Relaxed structures from a DFT study of gaseous B2Cl4; name: diboron tetrachloride

They can include metastable forms and fragments. An ion may have rearranged or come apart. Learned potentials proposed many of the starting structures.

The neutral form of the molecule with SMILES ClB(Cl)B(Cl)Cl (2 B and 4 Cl atoms, singlet), relaxed in ωB97X-D3(BJ):
6
pbc="F F F"
Cl -1.705 1.079 1.071
B -0.844 -0.012 0.02
Cl -1.735 -1.126 -0.98
B 0.843 0.01 -0.024
Cl 1.678 1.052 -1.144
Cl 1.761 -1.002 1.057

The cation of the molecule with SMILES ClB(Cl)B(Cl)Cl (2 B and 4 Cl atoms, charge +1, doublet), relaxed in ωB97X-D3(BJ):
6
pbc="F F F"
Cl -1.53 1.124 1.118
B -0.954 -0.012 0.027
Cl -1.562 -1.161 -1.033
B 0.954 0.012 -0.027
Cl 1.502 1.094 -1.184
Cl 1.589 -1.057 1.099

The anion of the molecule with SMILES ClB(Cl)B(Cl)Cl (2 B and 4 Cl atoms, charge -1, doublet), relaxed in ωB97X-D3(BJ):
6
pbc="F F F"
Cl -1.543 1.757 0.21
B -0.79 0.116 0.08
Cl -1.988 -1.24 0.147
B 0.79 -0.115 -0.08
Cl 1.988 1.24 -0.147
Cl 1.543 -1.757 -0.21

The neutral form of the molecule with SMILES Cl[B]B(Cl)Cl (2 B and 3 Cl atoms, doublet), relaxed in ωB97X-D3(BJ):
5
pbc="F F F"
Cl 2.523 -0.581 0.496
B 0.924 -0.215 0.184
B -0.592 0.137 -0.116
Cl -1.435 1.313 0.889
Cl -1.421 -0.654 -1.454

The cation of the molecule with SMILES Cl[B]B(Cl)Cl (2 B and 3 Cl atoms, charge +1, singlet), relaxed in ωB97X-D3(BJ):
5
pbc="F F F"
Cl 2.481 -0.605 0.518
B 0.954 -0.232 0.198
B -0.67 0.163 -0.141
Cl -1.38 1.333 0.876
Cl -1.385 -0.659 -1.451

The anion of the molecule with SMILES Cl[B]B(Cl)Cl (2 B and 3 Cl atoms, charge -1, singlet), relaxed in ωB97X-D3(BJ):
5
pbc="F F F"
Cl 2.574 -0.619 0.527
B 0.92 -0.214 0.183
B -0.529 0.127 -0.108
Cl -1.477 1.371 0.858
Cl -1.489 -0.666 -1.46
